Relaxed structures: Pnma SrGd2O4(001) on P42/mnm SnO2(110)

2 cells of SrGd2O4(001) on 3 of SnO2(110), with [010] along [1-10]; the film is strained by −2.6% and −4.4% in the plane and +2.2% along its normal. The learned potential PET-MAD placed the film on the substrate, for up to three pairs of terminations. DFT then relaxed up to 6 Å on each side of the interface, with the rest of the substrate held and the rest of the film rigid, and the same atoms of each slab alone.

The strained slab of Pnma SrGd2O4(001) alone (32 Gd, 64 O and 16 Sr atoms), relaxed in r2SCAN+rVV10:
112
Lattice="0 6.7203 0 -9.6145 0 0 0 0 38.4" pbc="T T F"
O -5.767 1.406 7.528
O -5.767 4.766 7.529
O -8.871 3.087 7.893
O -8.871 6.447 7.893
Sr -3.644 1.407 8.357
Gd -6.772 3.087 8.433
Sr -3.644 4.767 8.357
Gd -6.772 6.447 8.433
Gd -0.215 1.407 8.873
O -1.942 3.087 8.937
Gd -0.215 4.767 8.873
O -1.942 6.447 8.937
O -4.703 3.086 9.961
O -4.703 6.446 9.961
O -7.58 1.406 10.106
O -7.58 4.766 10.106
O -0.75 1.407 11.052
O -0.75 4.767 11.052
Gd -2.328 3.087 11.321
Gd -2.328 6.447 11.321
Gd -5.589 1.406 11.363
Gd -5.59 4.766 11.363
Sr -8.68 3.087 11.916
Sr -8.68 6.447 11.916
O -3.544 1.407 12.286
O -3.544 4.768 12.286
O -6.211 3.086 12.671
O -6.211 6.446 12.67
O -1.401 3.089 13.458
O -1.401 6.449 13.458
O -8.36 1.396 13.886
O -8.36 4.756 13.886
Sr -3.895 3.094 14.254
Sr -3.895 6.454 14.254
Gd -0.782 1.407 14.754
Gd -7.111 3.054 14.801
Gd -0.782 4.767 14.754
Gd -7.111 6.414 14.801
O -5.604 1.418 15.16
O -5.604 4.778 15.16
O -2.76 1.361 15.956
O -2.76 4.721 15.956
O -0.178 3.12 16.303
O -0.178 6.48 16.303
O -6.95 3.062 17.099
O -6.95 6.422 17.099
Gd -5.443 1.423 17.458
Gd -2.155 3.071 17.504
Gd -5.443 4.783 17.458
Gd -2.155 6.431 17.504
Sr -8.66 1.388 18.005
Sr -8.66 4.748 18.005
O -4.193 3.083 18.371
O -4.193 6.443 18.371
O -1.539 1.389 18.801
O -1.539 4.749 18.801
O -6.347 1.39 19.581
O -6.347 4.75 19.581
O -9.001 3.084 20.013
O -9.001 6.444 20.013
Sr -3.851 1.387 20.377
Sr -3.851 4.747 20.377
Gd -0.636 1.425 20.924
Gd -6.962 3.071 20.878
Gd -0.636 4.785 20.924
Gd -6.962 6.432 20.878
O -2.143 3.063 21.284
O -2.143 6.423 21.284
O -4.986 3.119 22.08
O -4.986 6.479 22.08
O -7.566 1.359 22.426
O -7.566 4.72 22.426
O -0.795 1.418 23.222
O -0.795 4.779 23.222
Gd -5.589 1.407 23.627
Gd -2.302 3.057 23.582
Gd -5.589 4.767 23.627
Gd -2.302 6.417 23.582
Sr -8.699 3.091 24.129
Sr -8.699 6.451 24.129
O -3.552 1.397 24.496
O -3.552 4.757 24.496
O -6.209 3.09 24.923
O -6.209 6.45 24.923
O -1.401 3.089 25.706
O -1.401 6.449 25.706
O -8.342 1.409 26.108
O -8.342 4.769 26.108
Sr -3.855 3.09 26.483
Sr -3.855 6.45 26.483
Gd -0.774 1.409 26.986
Gd -7.122 3.088 27.021
Gd -0.774 4.769 26.986
Gd -7.122 6.448 27.021
O -5.585 1.409 27.318
O -5.585 4.769 27.318
O -2.752 1.409 28.199
O -2.752 4.769 28.199
O -9.567 3.089 28.378
O -9.567 6.449 28.378
O -6.786 3.09 29.396
O -6.786 6.45 29.396
Gd -5.089 1.41 29.463
Gd -5.089 4.77 29.463
Gd -2.005 3.09 29.86
Gd -2.005 6.45 29.86
Sr -8.51 1.409 29.968
Sr -8.51 4.769 29.968
O -4.105 3.089 30.347
O -4.105 6.449 30.347
O -1.041 1.41 30.767
O -1.041 4.77 30.767
